Relaxed structures from a DFT study of atomic F adsorbed on Si-terminated tetragonal WSi2(112)

They can include metastable forms and reference structures, such as a clean host or a free molecule. Learned potentials proposed many of the starting structures, and made any amorphous part.

A slab (FSi60W24), relaxed in rev-vdW-DF2 with the first 48 atoms held:
85
Lattice="12.8777 0 0 -3.2607 9.6582 0 0 0 22.5" pbc="T T F"
Si 3.079 3.092 6
Si 9.518 3.092 6
Si -0.154 6.311 6
Si 6.285 6.311 6
Si 3.051 9.531 6
Si 9.49 9.531 6
Si 5.51 2.3 6.67
Si 11.949 2.3 6.67
Si 2.276 5.519 6.67
Si 8.715 5.519 6.67
Si -0.957 8.739 6.67
Si 5.482 8.739 6.67
W 1.479 1.485 7.322
W 7.918 1.485 7.322
W 4.685 4.705 7.322
W 11.124 4.705 7.322
W 1.451 7.924 7.322
W 7.89 7.924 7.322
Si 3.887 0.671 7.973
Si 10.326 0.671 7.973
Si 0.654 3.89 7.973
Si 7.093 3.89 7.973
Si 3.86 7.109 7.973
Si 10.299 7.109 7.973
Si 3.085 3.098 8.643
Si 9.524 3.098 8.643
Si -0.148 6.317 8.643
Si 6.29 6.317 8.643
Si 3.057 9.537 8.643
Si 9.496 9.537 8.643
W 5.493 2.283 9.294
W 11.932 2.283 9.294
W 2.26 5.503 9.294
W 8.699 5.503 9.294
W -0.973 8.722 9.294
W 5.465 8.722 9.294
Si 1.462 1.468 9.946
Si 7.901 1.468 9.946
Si 4.668 4.688 9.946
Si 11.107 4.688 9.946
Si 1.435 7.907 9.946
Si 7.874 7.907 9.946
Si 3.893 0.676 10.616
Si 10.332 0.676 10.616
Si 0.66 3.896 10.616
Si 7.099 3.896 10.616
Si 3.866 7.115 10.616
Si 10.304 7.115 10.616
W 3.078 3.09 11.273
W 9.515 3.09 11.271
W -0.156 6.309 11.273
W 6.288 6.306 11.264
W 3.046 9.533 11.267
W 9.49 9.529 11.271
Si 5.503 2.301 11.874
Si 11.939 2.299 11.876
Si 2.274 5.519 11.863
Si 8.707 5.52 11.877
Si -0.963 8.738 11.875
Si 5.483 8.739 11.874
Si 1.469 1.453 12.758
Si 7.899 1.454 12.756
Si 4.666 4.681 12.789
Si 11.108 4.671 12.757
Si 1.441 7.888 12.769
Si 7.874 7.892 12.769
W 3.918 0.703 13.181
W 10.354 0.702 13.183
W 0.683 3.923 13.175
W 7.119 3.92 13.176
W 3.885 7.134 13.166
W 10.332 7.14 13.177
Si 9.521 3.044 13.888
Si 3.075 3.061 13.88
Si -0.145 6.25 13.889
Si 6.287 6.272 13.882
Si 3.054 9.48 13.884
Si 9.498 9.48 13.886
Si -0.699 2.203 14.365
Si 5.685 2.229 14.37
Si 8.925 5.421 14.375
Si -0.725 8.624 14.37
Si 5.619 8.675 14.364
Si 2.469 5.454 14.473
F 2.383 5.461 16.096

A slab (FSi60W24), relaxed in rev-vdW-DF2 with the first 48 atoms held:
85
Lattice="12.8777 0 0 -3.2607 9.6582 0 0 0 22.5" pbc="T T F"
Si 3.079 3.092 6
Si 9.518 3.092 6
Si -0.154 6.311 6
Si 6.285 6.311 6
Si 3.051 9.531 6
Si 9.49 9.531 6
Si 5.51 2.3 6.67
Si 11.949 2.3 6.67
Si 2.276 5.519 6.67
Si 8.715 5.519 6.67
Si -0.957 8.739 6.67
Si 5.482 8.739 6.67
W 1.479 1.485 7.322
W 7.918 1.485 7.322
W 4.685 4.705 7.322
W 11.124 4.705 7.322
W 1.451 7.924 7.322
W 7.89 7.924 7.322
Si 3.887 0.671 7.973
Si 10.326 0.671 7.973
Si 0.654 3.89 7.973
Si 7.093 3.89 7.973
Si 3.86 7.109 7.973
Si 10.299 7.109 7.973
Si 3.085 3.098 8.643
Si 9.524 3.098 8.643
Si -0.148 6.317 8.643
Si 6.29 6.317 8.643
Si 3.057 9.537 8.643
Si 9.496 9.537 8.643
W 5.493 2.283 9.294
W 11.932 2.283 9.294
W 2.26 5.503 9.294
W 8.699 5.503 9.294
W -0.973 8.722 9.294
W 5.465 8.722 9.294
Si 1.462 1.468 9.946
Si 7.901 1.468 9.946
Si 4.668 4.688 9.946
Si 11.107 4.688 9.946
Si 1.435 7.907 9.946
Si 7.874 7.907 9.946
Si 3.893 0.676 10.616
Si 10.332 0.676 10.616
Si 0.66 3.896 10.616
Si 7.099 3.896 10.616
Si 3.866 7.115 10.616
Si 10.304 7.115 10.616
W 3.074 3.083 11.272
W 9.515 3.09 11.272
W -0.158 6.308 11.273
W 6.284 6.307 11.269
W 3.048 9.528 11.271
W 9.487 9.524 11.266
Si 5.504 2.302 11.877
Si 11.914 2.303 11.862
Si 2.274 5.516 11.876
Si 8.711 5.52 11.877
Si -0.98 8.733 11.877
Si 5.477 8.737 11.878
Si 1.513 1.439 12.675
Si 7.904 7.914 12.72
Si 7.909 1.45 12.754
Si 4.674 4.674 12.78
Si 11.123 4.669 12.772
Si 1.435 7.891 12.764
W 3.919 0.699 13.181
W 10.345 0.69 13.181
W 0.692 3.92 13.172
W 7.128 3.922 13.176
W 3.887 7.138 13.175
W 10.331 7.15 13.179
Si 3.089 3.044 13.886
Si 9.54 3.012 13.902
Si -0.147 6.27 13.889
Si 6.31 6.262 13.881
Si 3.062 9.473 13.886
Si -0.456 1.951 14.224
Si -0.817 8.69 14.349
Si 5.739 2.192 14.371
Si 2.461 5.438 14.368
Si 8.985 5.372 14.363
Si 5.72 8.604 14.365
Si 9.303 9.225 14.361
F 9.034 8.943 15.956
